Relaxed structures: I41/a SrAu2O4(110) on P63/mmc BN(0001)

1 cell of SrAu2O4(110) on 8 of BN(0001), with [1-11] along [5-4-10]; the film is strained by −0.8% and −1.9% in the plane and +1.7% along its normal. The learned potential PET-MAD placed the film on the substrate, for up to three pairs of terminations. DFT then relaxed up to 6 Å on each side of the interface, with the rest of the substrate held and the rest of the film rigid, and the same atoms of each slab alone.

The strained slab of I41/a SrAu2O4(110) alone (18 Au, 36 O and 9 Sr atoms), relaxed in r2SCAN+rVV10:
63
Lattice="-1.2511 6.5011 0 -6.2557 -2.1671 0 0 0 33.6" pbc="T T F"
Au -0.877 1.423 7.198
O -5.093 -1.025 7.313
O -2.584 0.562 7.562
Sr -3.622 4.657 8.008
O -1.669 2.86 8.414
O -1.189 5.403 8.408
Au -6.315 1.734 9.035
Au -5.618 -1.522 9.197
O -4.757 2.877 9.548
O -5.213 0.292 9.909
Sr -2.842 1.216 10.116
O -3.676 5.145 10.475
O -0.378 0.374 10.914
Au -4.997 3.872 11.288
Au -1.862 4.95 11.331
O -2.062 3.021 11.8
O -6.295 2.6 12.123
Sr -5.909 0.084 12.43
O -3.518 1 12.691
O -5.264 4.89 12.985
Au -2.451 -0.481 13.513
Au -3.079 2.772 13.511
O -0.889 0.647 14.04
O -2.638 4.539 14.337
Sr -6.515 3.312 14.622
O -6.145 0.78 14.905
O -4.129 2.522 15.207
Au -4.33 0.603 15.731
Au -1.201 1.685 15.731
O -4.531 -1.315 16.255
O -2.515 0.425 16.556
Sr -3.392 4.393 16.841
O -7.271 3.167 17.13
O -1.511 2.723 17.424
Au -5.581 -1.563 17.95
Au -6.204 1.686 17.952
O -4.642 2.814 18.479
O -5.14 0.205 18.776
Sr -2.761 1.145 19.061
O -3.643 5.114 19.343
O -0.376 0.355 19.646
Au -4.954 3.853 20.169
Au -1.827 4.938 20.17
O -2.028 3.019 20.693
O -6.269 2.592 20.995
Sr -5.888 0.043 21.294
O -3.489 1.004 21.598
O -5.235 4.909 21.855
Au -2.423 -0.465 22.432
Au -3.05 2.766 22.415
O -0.867 0.646 23.031
O -2.61 4.541 23.233
Sr -6.471 3.28 23.35
O -6.037 0.782 23.776
O -4.081 2.515 24.131
Au -4.264 0.612 24.707
Au -1.131 1.809 24.683
O -4.54 -1.423 25.029
O -2.437 0.511 25.506
Sr -3.392 4.485 25.654
O -1.394 3.126 26.195
Au -6.602 2.662 26.305
O -5.75 4.52 26.414
